Relaxed surfaces of NaNbLi2Si4O12 (P21)

Miller indices refer to the conventional cell with roughly a = 5.3 Å, b = 9.1 Å, c = 9.5 Å, beta = 91.4°. A slab's termination, or an adsorbate's site, needn't be the most stable one. Unless it was free, the lattice is the bulk crystal's, which may come from another functional.

A (001) slab (8 Li, 4 Na, 4 Nb, 48 O and 16 Si atoms), relaxed in r2SCAN:
80
Lattice="5.2633 0 0 0 9.051 0 0 0 32.0681" pbc="T T F"
Na 4.711 4.529 7.717
O 3.426 2.322 7.92
O 0.718 6.72 7.941
O 4.699 -0.001 7.956
O 0.727 2.315 7.967
O 2.066 4.528 7.998
O 3.418 6.722 7.996
Si 4.698 1.497 8.573
Si 2.081 2.983 8.562
Si 2.058 6.059 8.611
Si 4.708 7.553 8.559
O 4.621 4.409 10.058
O 4.664 1.539 10.166
O 2.131 2.975 10.163
O 2.013 6.104 10.197
O 4.76 7.551 10.169
O 1.988 8.979 10.229
Li 3.789 0.108 11.246
Li 1.22 1.543 11.277
Nb 3.852 3.282 11.26
Li 1.242 4.635 11.308
Li 3.817 6.071 11.283
Nb 1.179 7.812 11.322
O 3.038 1.574 12.374
O 0.286 3.034 12.397
O 3.039 4.44 12.357
O 0.369 6.042 12.398
O 2.91 7.496 12.404
O 0.421 8.919 12.542
Si 2.99 1.52 13.962
Si 0.341 3.013 14.001
Si 0.336 6.023 13.986
Si 2.955 7.508 14.005
O 4.349 2.162 14.623
O 1.667 2.263 14.566
O 0.25 4.517 14.638
O 1.64 6.781 14.636
O 4.317 6.847 14.601
O 2.919 9.047 14.572
Na 0.355 9.041 15.159
Na 4.437 4.515 16.909
O 3.153 2.255 17.432
O 0.444 6.687 17.446
O 4.543 9.042 17.43
O 0.475 2.321 17.467
O 1.874 4.521 17.496
O 3.125 6.788 17.502
Si 4.456 1.497 18.082
Si 1.837 2.983 18.063
Si 1.803 6.045 18.107
Si 4.452 7.538 18.067
O 4.372 4.393 19.526
O 4.424 1.517 19.67
O 1.882 2.971 19.664
O 1.754 6.099 19.694
O 4.506 7.56 19.672
O 1.753 8.966 19.711
Nb 3.614 3.287 20.747
Li 3.55 0.11 20.76
Li 0.976 1.545 20.785
Li 1.004 4.634 20.823
Li 3.573 6.069 20.791
Nb 0.94 7.807 20.808
O 2.805 4.453 21.839
O 2.779 1.579 21.871
O 0.032 3.026 21.899
O 0.128 6.064 21.902
O 2.661 7.501 21.905
O 0.172 8.934 22.01
Si 2.734 1.534 23.458
Si 0.084 3.028 23.509
Si 0.095 6.022 23.495
Si 2.711 7.509 23.506
O 2.726 0.002 24.07
O 1.375 2.197 24.072
O 4.075 2.194 24.127
O 0.093 4.525 24.112
O 1.367 6.848 24.148
O 4.065 6.84 24.101
Na 0.082 0.004 24.352

A (110) slab (12 Li, 6 Na, 6 Nb, 72 O and 24 Si atoms), relaxed in r2SCAN with the first 51 atoms held:
120
Lattice="9.4979 0 0 -0.1305 10.4693 0 0 0 28.6632" pbc="T T F"
Si 1.712 3.775 11.959
O 3.312 3.828 12.024
Li 4.368 7.158 12.046
Si 1.66 8.977 11.961
O 5.587 0.319 12.097
Si 7.176 0.338 12.093
Li 4.477 1.967 12.122
Si 7.083 5.563 12.122
O 3.262 9.003 12.051
O 5.496 5.522 12.155
O 1.006 10.335 12.604
O 1.051 5.06 12.715
O 1.146 2.457 12.753
O 1.017 7.715 12.781
Si 1.762 1.112 13.471
O 3.35 1.063 13.489
Si 1.669 6.377 13.476
O 3.258 6.364 13.491
O 7.794 0.348 13.614
O 5.469 3.045 13.61
O 7.709 5.699 13.634
O 5.603 8.333 13.594
Nb 4.35 4.441 13.699
Na 8.221 8.221 13.656
Nb 4.365 9.656 13.666
O 3.112 3.849 14.883
O 3.246 9.042 14.922
O 5.534 0.339 15.027
O 1.125 1.126 14.974
Na 0.494 3.739 14.951
O 1.021 6.3 14.984
Si 7.134 0.369 15.104
Li 4.392 2.012 15.061
O 5.453 5.521 15.065
Si 7.055 5.586 15.132
Li 4.323 7.271 15.102
O 7.698 4.249 15.823
O 7.59 6.907 15.915
O 7.569 9.496 15.857
O 7.694 1.634 15.962
Si 1.66 1.152 16.51
Si 1.581 6.42 16.508
O 3.262 1.178 16.6
O 5.457 2.963 16.646
Si 7.046 2.983 16.642
O 3.181 6.472 16.573
Li 4.238 9.802 16.595
Li 4.347 4.612 16.671
O 5.365 8.167 16.704
Si 6.953 8.207 16.671
O 1.006 2.51 17.153
O 3.916 1.323 7.424
O 3.96 6.601 7.376
Li 4.647 10.083 7.695
O 1.695 5.026 8.075
O 1.56 7.585 8.135
O 1.56 10.28 8.195
O 1.55 2.347 8.268
Si 2.616 6.35 8.286
Si 2.625 1.129 8.421
O 5.98 0.477 8.833
O 3.7 8.95 8.849
Nb 5.169 2.084 8.908
O 3.731 3.638 8.95
Nb 5.142 7.045 8.898
O 7.006 7.993 8.944
Si 2.086 8.909 8.934
O 7.118 2.866 9.002
Si 2.121 3.712 8.957
Na 8.394 0.535 9.137
O 5.934 5.512 9.175
Na 8.337 5.542 9.236
O 3.47 1.144 9.831
O 3.37 6.366 9.754
O 1.311 3.829 10.369
O 1.311 8.888 10.365
Si 7.095 2.932 10.642
Li 4.453 4.608 10.612
Si 6.973 8.15 10.583
Li 4.35 9.852 10.612
O 5.365 7.991 10.706
O 5.476 2.767 10.761
O 7.818 1.602 11.242
O 7.622 9.499 11.217
O 7.714 4.284 11.278
O 7.707 6.864 11.289
O 1.011 5.055 17.159
O 0.899 7.716 17.171
O 0.9 10.355 17.276
O 3.204 3.694 17.882
O 3.042 9.018 18.008
O 7.617 3.144 18.138
Si 1.568 3.802 18.09
Si 1.392 9.007 18.093
Nb 4.207 2.014 18.245
O 7.49 8.202 18.199
Nb 4.05 7.271 18.307
O 5.686 0.681 18.562
O 5.469 5.969 18.682
O 2.752 6.614 19.304
O 3.076 1.367 19.45
O 5.28 3.058 19.542
O 5.091 8.482 19.494
O 0.809 8.948 19.545
Si 6.912 3.172 19.598
O 1.241 4.041 19.604
Si 6.709 8.344 19.631
Na 0.333 6.49 19.658
Na 9.438 0.445 19.883
Li 3.725 9.92 19.996
Si 6.297 0.55 20.133
O 7.216 9.757 20.246
O 7.388 1.8 20.338
O 7.211 4.574 20.304
Li 3.062 5.032 20.338
Si 5.996 5.709 20.285
O 6.977 7.045 20.546
O 5.089 0.518 21.136
Li 4.205 2.104 21.059
O 4.744 5.391 21.165

A (021) slab (12 Li, 6 Na, 6 Nb, 72 O and 24 Si atoms), relaxed in r2SCAN with the first 47 atoms held:
120
Lattice="5.2633 0 0 0.4709 21.0366 0 0 0 27.3059" pbc="T T F"
Li 4.022 8.246 11.389
Li 1.712 18.723 11.409
Si 2.044 0.73 11.528
Si 4.932 11.263 11.495
O 0.656 6.986 11.725
O 3.515 17.709 11.689
O 0.685 1.602 11.824
O 3.367 1.596 11.939
O 3.628 12.175 11.898
O 0.95 12.174 11.974
O 4.9 9.837 12.196
O 2.468 20.356 12.257
O 3.148 5.212 12.718
Li 1.457 8.846 12.696
O 0.714 15.671 12.739
Li 4.277 19.361 12.698
Si 2.313 11.923 12.828
Si 4.694 1.406 12.86
Na 0.588 4.679 12.967
O 3.267 7.877 13.192
O 0.835 18.348 13.152
O 2.356 10.472 13.505
O 5.216 21.004 13.57
Na 4.91 13.625 13.717
Si 3.219 6.422 13.828
Si 0.802 16.906 13.819
O 4.784 2.631 13.941
O 2.351 13.095 13.974
Nb 4.085 9.63 14.252
Nb 1.649 20.076 14.286
O 0.518 8.489 14.522
O 3.378 18.966 14.47
O 4.578 6.103 14.692
O 4.843 11.207 14.727
O 1.896 6.197 14.76
O 2.106 16.644 14.781
O 4.784 16.704 14.828
O 1.984 0.532 14.863
Si 0.57 7.031 15.192
Si 3.421 17.525 15.17
Li 1.477 10.152 15.494
Li 4.257 20.712 15.474
Si 4.697 2.692 15.58
Si 2.28 13.196 15.613
O 3.28 9.137 15.774
O 0.892 19.451 15.811
O 0.921 14.067 15.909
O 1.086 10.12 7.925
O 3.665 10.051 7.932
O 1.267 20.601 7.91
O 3.953 20.651 7.903
O 5.199 18.196 8.023
O 2.302 7.679 8.071
Si 2.367 9.229 8.44
Si 5.243 19.741 8.395
O 0.403 3.079 8.628
Li 3.964 6.814 8.597
Li 1.597 17.331 8.61
Na 3.847 1.91 8.697
Na 1.106 12.844 8.738
O 3.224 13.572 8.656
Si 5.008 9.911 8.805
Si 2.606 20.413 8.791
O 0.501 5.758 9.135
O 3.403 16.258 9.168
O 4.985 8.408 9.447
O 2.593 18.896 9.369
Si 0.539 4.181 9.699
Si 3.427 14.682 9.725
O 2.179 0.545 9.91
O 5.043 11.123 9.885
Nb 1.3 7.254 10.064
O 2.234 9.086 10.114
Nb 4.206 17.788 10.052
O 5.109 19.624 10.06
O 3.103 6.393 10.355
O 0.717 16.9 10.385
O 4.862 14.548 10.569
O 1.892 4.11 10.669
O 4.578 4.197 10.829
O 2.209 14.697 10.842
Si 3.193 4.954 11.121
Si 0.828 15.452 11.139
O 3.427 3.634 15.931
O 0.77 3.517 16.014
O 3.594 14.062 15.999
O 4.639 1.243 16.209
O 2.244 11.768 16.324
Li 1.272 0.779 16.667
Li 4.089 11.067 16.678
O 0.468 7.152 16.795
O 3.337 17.611 16.75
Si 2.133 3.583 16.96
Si 4.923 14.076 16.991
O 3.499 20.332 17.127
O 0.602 9.82 17.282
O 2.256 2.067 17.626
O 4.983 12.535 17.621
Si 3.478 18.867 17.75
Si 0.864 19.435 17.833
Si 0.553 8.349 17.864
O 2.094 4.746 17.997
O 4.997 15.198 18.059
O 0.809 20.97 18.206
Nb 3.858 1.098 18.345
Na 4.921 4.681 18.299
Na 2.16 15.475 18.292
Nb 1.339 11.697 18.415
O 4.901 18.595 18.446
O 3.111 10.468 18.642
O 2.094 18.68 18.561
Si 3.171 8.924 18.677
O 1.87 8.047 18.806
O 4.507 8.107 18.839
O 4.881 2.456 18.935
O 2.341 13.098 18.911
Li 1.284 1.463 19.301
Li 4.054 12.256 19.373
O 2.945 0.527 19.744
O 0.438 11.203 19.856

A (11-1) slab (12 Li, 6 Na, 6 Nb, 72 O and 24 Si atoms), relaxed in r2SCAN with the first 43 atoms held:
120
Lattice="10.4701 0 0 -2.5275 10.4425 0 0 0 27.0825" pbc="T T F"
O 2.397 8.617 11.334
O 7.663 8.618 11.398
Na 7.526 1.313 11.547
O 4.923 0.822 11.738
O 4.18 3.969 11.726
O 10.041 0.814 11.764
O 9.475 3.938 11.753
Li 0.734 7.647 11.831
Li 6.013 7.574 11.782
Na 1.559 3.42 11.966
O -1.141 6.576 12.24
O 4.154 6.601 12.258
O 4.853 9.373 12.631
O -0.33 9.2 12.733
Si -1.108 5.107 12.879
Si 4.16 5.12 12.875
Nb 3.515 8.305 13.228
Nb -1.74 8.247 13.292
Si 4.893 0.877 13.367
Si 10.146 0.877 13.398
O 1.625 7.218 13.558
O 6.793 7.196 13.571
O 1.021 1.742 13.748
O 2.794 4.827 13.732
O 6.242 1.699 13.806
O 0.204 4.929 13.847
O 8.07 4.857 13.841
O 8.831 1.714 13.863
O 3.635 1.769 13.889
O 5.414 4.884 13.9
O 2.376 9.845 13.994
O 7.664 9.847 14.036
Si 1.556 5.781 14.232
Si 6.76 5.759 14.249
Li 0.689 8.852 14.513
Li 5.9 8.866 14.552
Si 2.279 1.497 14.776
Si 7.524 1.485 14.814
O 4.115 7.838 14.85
O -1.164 7.642 14.901
O 2.278 0.068 15.471
O 7.544 0.07 15.535
Na 4.88 3.207 15.684
Na 3.42 0.703 7.14
Na 7.654 9.487 7.372
O 1.787 2.108 7.533
O 6.804 2.089 7.496
O 5.286 9.248 7.553
O -0.408 9.301 7.564
Li 8.32 5.645 7.859
Li 3.033 5.674 7.853
O 1.424 4.704 8.215
O 6.719 4.692 8.232
O 7.487 7.232 8.512
O 2.231 7.179 8.64
Si 1.508 3.112 8.677
Si 6.718 3.099 8.681
Si -0.262 9.366 9.12
Si 5.038 9.412 9.087
O 4.239 5.27 9.344
Nb 6.116 6.315 9.273
O -1.042 5.244 9.383
Nb 0.866 6.259 9.36
O 5.381 2.898 9.642
O 1.089 10.196 9.623
O 0.171 2.909 9.657
O 3.746 10.235 9.725
O 7.964 2.998 9.819
O 5.017 7.909 9.828
O -1.52 10.212 9.769
O 6.288 10.244 9.795
O 2.707 3.115 9.855
O -0.217 7.878 9.862
Si 4.14 3.819 10.079
Si 9.353 3.785 10.093
Li 3.32 7.083 10.31
Li 8.534 7.046 10.397
Si 2.381 10.054 10.574
Si 7.631 10.039 10.655
O 6.75 5.939 10.884
O 1.491 5.803 10.974
O 7.122 5.827 15.842
O 1.243 5.863 15.823
Li -1.83 9.33 15.818
O 2.268 2.716 15.86
O 7.318 2.689 15.906
Na -1.025 4.723 16.023
O 1.192 8.586 16.445
O 6.821 8.552 16.454
Li 5.956 0.111 16.718
Si 4.076 7.632 16.671
Si 1.316 7.048 16.916
Si 6.802 6.985 16.911
O 5.255 6.657 17.195
O 4.456 1.164 17.299
O 9.7 1.17 17.316
O 2.84 6.874 17.377
O 4.229 9.044 17.379
Si 2.02 2.716 17.476
Si 7.255 2.622 17.554
Nb 5.999 10.105 17.577
Nb 0.531 10.168 17.564
O -1.216 9.035 17.733
O 0.602 3.421 17.785
O 5.85 3.317 17.934
O 7.184 1.082 18.04
O 1.923 1.201 18.05
O 0.111 6.683 17.98
O 3.327 3.394 18.134
O 8.563 3.402 18.076
O 7.894 6.743 18.109
Si -1.204 7.564 18.314
Si -0.579 2.446 18.418
Si 4.594 2.395 18.507
O 1.122 9.526 19.097
O 6.465 9.554 19.178
O 4.701 1.837 19.946
O -0.459 1.984 19.892
Li 4.521 0.152 20.333
Li 9.74 0.336 20.372

A (10-1) slab (12 Li, 6 Na, 6 Nb, 72 O and 24 Si atoms), relaxed in r2SCAN with the first 70 atoms held:
120
Lattice="9.051 0 0 0 10.744 0 0 0 31.1465" pbc="T T F"
Si 1.5 4.007 11.789
Si 7.542 3.997 11.791
Nb 7.812 7.245 12.048
O 0.001 0.183 12.061
Li 1.545 7.229 12.107
Li 4.632 7.26 12.112
O 9.045 3.473 12.171
Na 4.522 2.957 12.32
Si 1.524 10.417 12.412
Si 7.513 10.445 12.359
O 7.5 9.01 13.071
O 6.691 4.034 13.191
O 2.325 4.062 13.21
O 1.576 9.037 13.196
O 4.449 9.02 13.22
O 2.166 0.892 13.304
O 6.851 0.865 13.285
O 6.101 6.633 13.299
O 8.974 6.65 13.275
O 2.974 6.66 13.424
Si 2.987 5.225 14.136
Si 6.05 5.253 14.084
Na 9.048 1.969 14.175
O 4.52 1.453 14.325
O 4.526 4.743 14.434
Li 0.107 8.41 14.383
Nb 3.286 8.425 14.447
Li 6.071 8.441 14.388
Si 3.017 0.929 14.704
Si 6.026 0.919 14.706
O 3.039 10.231 15.41
O 6.793 5.338 15.535
O 6.045 10.274 15.479
O 8.919 10.432 15.46
O 2.268 2.051 15.611
O 6.782 2.104 15.554
O 2.257 5.285 15.592
O 4.394 7.701 15.687
O 1.519 7.859 15.668
O 7.565 7.902 15.737
Si 1.5 6.47 16.44
Si 7.542 6.46 16.442
O 0.001 2.646 16.713
Nb 7.812 9.708 16.7
O 9.045 5.936 16.822
Li 1.545 9.692 16.758
Li 4.632 9.723 16.764
Si 7.513 2.165 17.011
Na 4.522 5.42 16.971
Si 1.524 2.136 17.063
O 7.5 0.729 17.722
O 1.576 0.756 17.848
O 6.691 6.497 17.843
O 4.449 0.739 17.872
O 6.851 3.328 17.937
O 2.325 6.525 17.861
O 8.974 9.113 17.926
O 2.166 3.355 17.955
O 6.101 9.096 17.95
O 2.974 9.123 18.076
Si 6.05 7.716 18.735
Na 9.048 4.432 18.826
Si 2.987 7.688 18.787
Li 0.107 0.129 19.034
Li 6.071 0.16 19.04
O 4.52 3.916 18.976
Nb 3.286 0.144 19.098
O 4.526 7.206 19.085
Si 3.017 3.392 19.356
Si 6.026 3.382 19.358
O 8.96 8.014 7.672
O 4.174 4.896 8.686
O 7.228 6.173 8.665
Si 7.702 7.65 8.656
O 6.745 8.965 8.712
O 1.684 6.314 8.772
Si 1.084 7.768 8.768
O 2.067 9.035 8.824
Na 6.849 1.495 9.383
Li 5.943 5.084 9.608
Li 9.006 5.576 9.684
O 4.49 9.719 9.75
Nb 3.182 5.387 10.047
O 8.838 7.787 10.098
Si 3.027 9.13 10.149
Si 5.968 9.226 10.122
O 6.785 3.165 10.69
O 2.51 3.421 10.681
O 3.072 7.656 10.772
O 6.741 10.461 10.907
O 6.139 7.91 10.994
O 2.351 10.305 11.042
O 1.295 5.499 11.202
O 7.616 5.535 11.242
O 4.494 5.4 11.288
O 3.091 1.854 19.905
O 5.82 1.89 19.945
O 9.019 1.989 19.859
O 6.876 7.828 20.105
O 2.216 7.672 20.24
O 1.614 10.223 20.152
O 7.598 10.477 20.375
O 7.035 3.968 20.465
O 2.26 4.224 20.456
Si 1.443 8.908 21.024
Si 7.553 9.003 20.997
O 4.313 10.346 21.048
Nb 7.707 2.003 21.1
O 9.016 8.414 21.396
Li 4.481 1.814 21.462
Li 1.417 2.305 21.539
Na 2.324 5.894 21.764
O 6.592 9.098 22.323
O 6.21 1.076 22.375
O 2.219 9.168 22.434
Si 5.609 10.365 22.378
O 2.703 1.217 22.481
O 8.699 2.493 22.461
Si 3.177 10.483 22.49
O 4.434 10.12 23.475

A (10-1) slab (20 Li, 10 Na, 10 Nb, 120 O and 40 Si atoms), relaxed in r2SCAN with the first 70 atoms held:
200
Lattice="9.051 0 0 0 10.744 0 0 0 40.4493" pbc="T T F"
Si 1.5 6.47 16.44
Si 7.542 6.46 16.442
O 0.001 2.646 16.713
Nb 7.812 9.708 16.7
O 9.045 5.936 16.822
Li 1.545 9.692 16.758
Li 4.632 9.723 16.764
Si 7.513 2.165 17.011
Na 4.522 5.42 16.971
Si 1.524 2.136 17.063
O 7.5 0.729 17.722
O 1.576 0.756 17.848
O 6.691 6.497 17.843
O 4.449 0.739 17.872
O 6.851 3.328 17.937
O 2.325 6.525 17.861
O 8.974 9.113 17.926
O 2.166 3.355 17.955
O 6.101 9.096 17.95
O 2.974 9.123 18.076
Si 6.05 7.716 18.735
Na 9.048 4.432 18.826
Si 2.987 7.688 18.787
Li 0.107 0.129 19.034
Li 6.071 0.16 19.04
O 4.52 3.916 18.976
Nb 3.286 0.144 19.098
O 4.526 7.206 19.085
Si 3.017 3.392 19.356
Si 6.026 3.382 19.358
O 3.039 1.95 20.061
O 6.045 1.993 20.13
O 8.919 2.151 20.111
O 6.782 4.567 20.206
O 2.257 7.748 20.244
O 6.793 7.801 20.186
O 2.268 4.514 20.263
O 4.394 10.164 20.338
O 1.519 10.322 20.319
O 7.565 10.365 20.388
Si 1.5 8.933 21.092
Si 7.542 8.923 21.094
Li 1.545 1.411 21.409
Li 4.632 1.442 21.415
Nb 7.812 1.427 21.351
O 0.001 5.109 21.364
O 9.045 8.399 21.473
Na 4.522 7.883 21.623
Si 1.524 4.599 21.714
Si 7.513 4.628 21.662
O 7.5 3.192 22.373
O 1.576 3.219 22.499
O 4.449 3.202 22.523
O 2.325 8.988 22.513
O 6.691 8.96 22.494
O 6.101 0.815 22.602
O 8.974 0.832 22.578
O 2.166 5.818 22.607
O 6.851 5.791 22.588
O 2.974 0.842 22.727
Si 2.987 10.151 23.439
Si 6.05 10.179 23.386
Na 9.048 6.895 23.478
O 4.52 6.379 23.627
Li 0.107 2.592 23.686
Nb 3.286 2.607 23.75
Li 6.071 2.623 23.691
O 4.526 9.669 23.737
Si 6.026 5.845 24.009
Si 3.017 5.855 24.007
O 0.129 8.044 7.45
O 3.714 3.952 8.486
O 7.325 6.307 8.508
O 2.043 6.43 8.549
Si 7.926 7.75 8.481
Si 1.277 7.839 8.622
O 6.931 9.048 8.628
O 2.197 9.166 8.737
Li 6.105 5.45 9.578
Nb 3.019 5.057 9.65
O 4.592 9.818 9.721
Li 8.853 5.765 9.778
O 0.018 7.768 9.809
Na 8.416 1.473 10.043
Si 6.096 9.31 10.001
Na 4.547 2.342 10.146
Si 3.074 9.315 10.12
O 4.487 5.561 10.577
O 6.759 2.904 10.667
O 2.464 3.292 10.75
O 6.86 10.505 10.847
O 2.991 7.941 10.869
O 6.207 7.95 10.864
O 1.313 5.438 10.993
O 2.399 10.557 10.969
O 7.498 5.403 11.171
Si 7.447 3.84 11.719
Li 4.401 7.146 11.733
Si 1.46 4.029 11.773
O 0.034 0.236 12.032
O 9.023 3.338 11.991
Li 1.683 7.19 12.005
Nb 7.482 7.108 12.188
Si 7.555 10.473 12.329
Si 1.587 10.508 12.373
O 9.008 6.824 13.023
O 7.558 8.994 12.952
O 1.621 9.11 13.14
O 6.779 3.944 13.23
O 6.893 0.836 13.301
O 2.14 0.97 13.33
O 2.105 4.129 13.275
O 6.104 6.483 13.34
O 4.538 9.017 13.253
O 3.012 6.622 13.411
Si 6.036 5.05 14.141
Si 2.957 5.192 14.143
Na 0.042 2.037 14.165
Li 0.168 8.513 14.312
O 4.535 1.435 14.365
O 4.493 4.673 14.448
Nb 3.303 8.426 14.392
Li 5.998 8.533 14.54
Si 3.029 0.948 14.704
Si 6.033 0.925 14.699
O 3.026 10.226 15.376
O 8.922 10.396 15.448
O 6.071 10.278 15.486
O 2.284 2.061 15.63
O 6.793 2.108 15.553
O 2.278 5.287 15.621
O 6.792 5.3 15.559
O 1.507 7.839 15.631
O 4.399 7.729 15.673
O 7.547 7.885 15.705
O 3.022 4.431 24.744
O 6.032 4.476 24.818
O 8.924 4.586 24.777
O 6.804 7.029 24.828
O 6.809 10.254 24.819
O 2.266 7.015 24.891
O 2.267 10.208 24.896
O 4.397 1.92 25.001
O 1.546 2.037 24.964
O 7.551 2.09 25.073
Si 7.554 0.623 25.746
Si 1.508 0.647 25.751
Li 1.473 3.782 25.91
O 9.018 7.642 26.001
O 0.01 0.137 26.084
Li 4.693 3.802 26.137
Nb 7.829 3.889 26.057
Si 7.483 7.123 26.307
Si 1.511 7.266 26.309
Na 4.567 10.278 26.285
O 7.537 5.693 27.038
O 6.666 0.601 27.119
O 2.367 0.735 27.148
O 1.579 5.833 27.109
O 0.012 3.298 27.196
O 6.63 8.186 27.174
O 2.253 8.372 27.219
O 6.147 3.205 27.309
O 4.483 5.491 27.426
O 3.033 3.321 27.497
Si 3.03 1.843 28.121
Si 6.113 1.807 28.076
Nb 2.957 5.207 28.261
O 4.56 1.335 28.417
Li 6.208 5.126 28.444
O 4.497 8.977 28.459
Li 8.927 5.169 28.717
Si 5.985 8.286 28.677
Si 2.922 8.475 28.731
O 2.973 6.913 29.278
O 6.924 1.758 29.48
O 5.838 6.877 29.457
O 2.334 1.81 29.603
O 1.681 4.365 29.586
O 7.517 4.374 29.58
O 6.99 9.023 29.699
O 2.233 9.411 29.782
O 9.012 6.755 29.872
Si 7.6 3 30.329
Na 0.021 9.973 30.303
Na 3.891 0.098 30.406
Si 1.571 3.005 30.448
O 4.543 4.547 30.64
O 0.066 2.498 30.729
Li 4.327 6.55 30.671
Nb 7.544 7.258 30.799
Li 1.58 6.865 30.872
O 6.722 3.149 31.713
O 2.406 3.267 31.821
Si 5.802 4.476 31.828
O 6.569 5.885 31.901
O 2.799 6.009 31.941
Si 3.401 4.565 31.968
O 8.24 8.363 31.963
O 4.655 4.272 32.999

A (011) slab (8 Li, 4 Na, 4 Nb, 48 O and 16 Si atoms), relaxed in r2SCAN with the first 40 atoms held:
80
Lattice="5.2633 0 0 0.2355 13.1177 0 0 0 29.8168" pbc="T T F"
Si 4.694 3.729 11.776
O 1.997 1.559 11.854
O 4.578 8.763 12.054
O 1.896 8.874 12.09
O 3.28 11.984 12.138
Si 0.57 9.801 12.24
O 4.784 5.23 12.422
Li 3.806 0.751 12.582
O 4.745 2.584 12.9
O 0.599 13.048 13.329
O 0.479 10.375 13.771
Nb 1.178 1.925 13.869
O 1.984 3.523 13.952
Si 4.697 5.798 13.961
O 0.715 6.814 14.133
O 3.393 6.791 14.06
O 2.907 0.927 14.389
Si 0.567 11.885 14.412
Li 3.786 2.899 14.8
Si 2.077 6.841 15.022
O 4.664 4.662 15.071
Na 4.675 8.735 15.337
O 1.87 11.936 15.408
O 4.549 12.007 15.434
O 0.421 1.806 15.512
Si 3.186 12.894 15.503
O 2.115 8.311 15.746
Li 1.222 3.876 15.855
O 2.12 5.672 16.118
O 3.031 3.11 16.628
O 2.913 0.429 17.007
O 4.607 6.752 17.049
Nb 3.85 5.105 17.09
Si 2.044 8.918 17.273
O 0.685 9.838 17.282
Na 0.353 0 17.411
O 3.367 9.868 17.394
Si 2.983 1.925 17.686
O 0.283 4.105 17.701
Li 1.241 5.988 18.107
O 0.826 0.524 7.623
O 3.546 0.758 7.669
Si 5.022 13.041 8.42
Si 2.164 0.677 8.516
O 4.73 11.498 8.521
Na 4.644 2.703 8.827
O 2.049 2.183 9.192
O 2.421 12.656 9.641
O 4.746 0.434 9.993
O 3.276 9.835 10.134
O 3.08 7.107 10.55
Nb 3.908 11.572 10.464
Si 2.037 2.689 10.734
O 3.39 3.606 10.83
O 0.705 3.656 10.76
Na 0.769 6.83 10.917
Si 3.208 8.544 11.139
O 0.449 11.009 11.195
Li 1.447 12.779 11.426
Si 4.713 10.152 18.319
O 2.015 7.762 18.351
O 4.336 1.865 18.572
O 1.657 1.966 18.611
Si 0.326 2.866 18.759
Li 3.859 7.351 18.936
O 3.159 5.177 19.028
O 4.993 11.565 18.966
O 4.785 8.933 19.426
O 0.425 6.199 19.782
Li 1.144 11.352 20.146
O 0.264 3.46 20.221
Nb 1.156 8.225 20.433
O 2.082 9.802 20.538
Si 3.047 5.589 20.743
Si 0.389 4.961 20.818
O 2.902 7.19 20.764
Li 3.8 8.883 21.199
O 1.818 4.916 21.549
O 4.293 5.11 21.654
O 0.214 8.184 21.914
